Relaxed point defects in Pt4Cu3Sn (I4/mmm)

Each is one defect in a periodic cell, named by the atoms that it adds and removes. Nearby atoms may have rearranged, and its site needn't be the most stable one. Unless it was free, the lattice is the bulk crystal's, which may come from another functional.

One Sn vacancy (Cu27Pt36Sn8), relaxed in r2SCAN:
71
Lattice="6.0418 6.0418 7.1047 6.0418 -6.0418 7.1047 24.1672 0 14.2095" pbc="T T T"
Pt 2.023 0.004 1.831
Cu 4.019 -0.014 3.524
Pt 6.033 0.019 5.255
Sn 8.084 -3.999 7.106
Cu 10.156 -1.927 7.106
Sn 8.081 0.011 7.106
Pt 12.102 -1.958 8.926
Pt 10.125 0.02 8.926
Pt 8.075 2.027 8.939
Pt 10.104 4.022 8.925
Pt 10.088 -4.016 8.96
Pt 8.067 -1.994 8.96
Pt 14.063 0.024 8.969
Pt 12.107 1.981 8.969
Cu 10.108 -1.974 10.615
Cu 14.106 -2.004 10.648
Cu 10.079 2.023 10.648
Cu 12.126 -3.994 10.653
Cu 12.082 0 10.695
Cu 16.102 -0.014 10.688
Cu 14.09 2.007 10.662
Cu 12.068 4.02 10.688
Pt 14.117 -4.014 12.377
Pt 12.079 -2.011 12.388
Pt 16.146 -2.02 12.391
Pt 14.107 0.004 12.381
Pt 18.143 -0.007 12.36
Pt 12.086 2.024 12.381
Pt 16.13 2.026 12.356
Pt 14.108 4.047 12.356
Cu 18.179 -5.987 14.21
Cu 16.231 -4.093 14.21
Sn 18.255 -2.129 14.21
Sn 22.055 -2.111 14.21
Sn 14.121 -2.016 14.21
Cu 16.159 -0.006 14.21
Cu 20.134 -0.016 14.21
Cu 24.158 -0.008 14.21
Sn 18.136 2.04 14.21
Pt 24.163 -2.011 16.033
Pt 22.155 -0.003 16.033
Pt 20.152 2.034 16.044
Pt 24.17 2.024 16.04
Pt 22.147 4.063 16.03
Pt 22.165 -4.014 16.136
Pt 20.152 -2.001 16.136
Pt 18.143 -0.007 16.061
Cu 24.166 0 17.726
Cu 24.152 4.02 17.733
Cu 24.209 -3.994 17.767
Cu 22.192 -1.974 17.806
Cu 26.189 -2.004 17.773
Cu 20.172 0.043 17.767
Cu 22.162 2.023 17.773
Cu 26.173 2.007 17.759
Pt 28.207 2.028 19.389
Pt 26.194 4.041 19.389
Pt 26.194 -4.007 19.482
Pt 24.186 -1.958 19.495
Pt 28.188 -1.979 19.496
Pt 22.208 0.02 19.495
Pt 26.147 0.024 19.452
Pt 24.19 1.981 19.452
Sn 28.192 -4.003 21.315
Cu 30.201 -1.965 21.315
Cu 26.115 -1.893 21.315
Sn 28.079 0.131 21.315
Cu 30.192 2.01 21.315
Pt 30.201 0.019 23.165
Cu 32.255 0.043 24.863
Pt 34.239 -0.003 26.597
